Relaxed structures from a DFT study of these cases:
- solid Pb(C9H10NS2)2 (C9H10NS2 has SMILES CN(Cc1ccccc1)C(=S)[S-]); molecular crystal, 2 formula units per primitive cell
- gaseous Pb(C9H10NS2)2 (C9H10NS2 has SMILES CN(Cc1ccccc1)C(=S)[S-]); 2 formula units per primitive cell

They can include metastable forms, forms that only their symmetry keeps from distorting, and reference structures, such as a clean host or a free molecule. Many lattices were held, and may come from another functional.

The crystal (Pb(C9H10NS2)2), relaxed in rev-vdW-DF2 with the lattice free:
{"group": "P2/c", "cell": {"a": 10.113, "b": 5.085, "c": 18.86, "beta": 94.53}, "sites": [["C", "4g", 0.0803, 0.0683, 0.8474], ["C", "4g", 0.0857, 0.0332, 0.4163], ["C", "4g", 0.1561, 0.2894, 0.8332], ["C", "4g", 0.166, 0.0856, 0.9707], ["C", "4g", 0.1819, 0.4572, 0.6068], ["C", "4g", 0.2368, 0.4078, 0.8877], ["C", "4g", 0.2421, 0.3064, 0.957], ["C", "4g", 0.3341, 0.428, 0.0151], ["C", "4g", 0.3586, 0.2156, 0.1329], ["H", "4g", 0.0164, 0.025, 0.3052], ["H", "4g", 0.0279, 0.207, 0.4279], ["H", "4g", 0.117, 0.4143, 0.5586], ["H", "4g", 0.1248, 0.4369, 0.145], ["H", "4g", 0.1523, 0.372, 0.7795], ["H", "4g", 0.1696, 0.0064, 0.0247], ["H", "4g", 0.217, 0.27, 0.6314], ["H", "4g", 0.2958, 0.4183, 0.3765], ["H", "4g", 0.3424, 0.3576, 0.5071], ["H", "4g", 0.4335, 0.3415, 0.0132], ["N", "4g", 0.2931, 0.3827, 0.0869], ["Pb", "2f", 0.5, 0.19, 0.75], ["S", "4g", 0.3094, 0.1926, 0.2189], ["S", "4g", 0.4884, 0.0283, 0.1078]]}

A free molecule (18 C, 20 H, 2 N, 1 Pb and 4 S atoms), relaxed in rev-vdW-DF2:
45
pbc="F F F"
H 5.325 -7.313 2.967
H -6.175 5.382 -4.852
H 6.509 -5.352 3.946
H 3.391 -6.953 1.437
H -5.949 6.624 -2.704
H -5.054 3.173 -5.127
H 5.759 -3.046 3.398
H 2.649 -4.644 0.885
H -4.608 5.661 -0.846
H -3.721 2.209 -3.263
H 0.832 -2.714 3.31
H 1.515 -1.087 3.577
H 2.511 -2.547 3.904
H -0.47 3.537 -2.506
H -0.255 3.949 -0.783
H -1.54 4.755 -1.749
H 4.217 -1.56 2.403
H 3.98 -2.057 0.706
H -3.134 4.021 0
H -3.823 2.415 -0.357
S -0.218 -1.608 1.125
S 2.065 -1.983 -0.786
S -0.031 1.044 -1.676
S -2.82 0.267 -0.889
C 4.999 -6.299 2.725
C -5.589 4.959 -4.033
C 5.663 -5.201 3.272
C 3.913 -6.097 1.869
C -5.464 5.654 -2.83
C -4.959 3.721 -4.188
C 5.241 -3.906 2.964
C 3.494 -4.803 1.56
C -4.71 5.112 -1.787
C -4.209 3.18 -3.145
C 1.457 -1.924 0.814
C -1.657 1.469 -1.258
C 4.158 -3.696 2.104
C -4.081 3.872 -1.932
N 2.268 -2.115 1.88
N -1.974 2.784 -1.226
C 1.749 -2.112 3.246
C -1 3.813 -1.585
C 3.717 -2.295 1.748
C -3.287 3.271 -0.795
Pb -0.686 -1.559 -1.522

A free molecule (18 C, 20 H, 2 N, 1 Pb and 4 S atoms), relaxed in rev-vdW-DF2:
45
pbc="F F F"
H -0.988 -2.001 -3.774
H 2.439 -2.7 -1.676
H -0.584 0.047 -2.412
H -2.465 -3.804 -2.89
H 1.691 -1.866 0.547
H 2.932 -1.077 -3.503
H -1.661 0.305 -0.196
H -3.531 -3.555 -0.658
H 1.405 0.565 0.942
H 2.68 1.36 -3.102
H -1.105 -2.072 3.462
H -0.378 -1.816 1.85
H -1.675 -3.032 2.057
H 3.681 4.038 1.401
H 4.073 2.769 0.19
H 3.544 2.318 1.842
H -4.102 -0.664 1.047
H -3.806 -2.391 1.384
H 2.533 3.179 -1.487
H 0.811 2.911 -1.143
S -0.861 0.611 3.506
S -3.456 1.377 2.211
S -0.624 3.127 0.788
S 1.321 3.586 3.028
C -1.466 -1.889 -2.798
C 2.323 -1.629 -1.503
C -1.243 -0.739 -2.037
C -2.292 -2.899 -2.303
C 1.904 -1.159 -0.258
C 2.596 -0.72 -2.527
C -1.846 -0.596 -0.788
C -2.891 -2.759 -1.049
C 1.749 0.21 -0.033
C 2.453 0.65 -2.301
C -2.258 0.207 2.563
C 1.002 3.246 1.386
C -2.677 -1.607 -0.285
C 2.025 1.126 -1.056
N -2.349 -1.059 2.093
N 2.033 3.03 0.537
C -1.314 -2.048 2.384
C 3.413 3.04 1.022
C -3.329 -1.447 1.072
C 1.831 2.616 -0.85
Pb -1.538 3.213 3.317
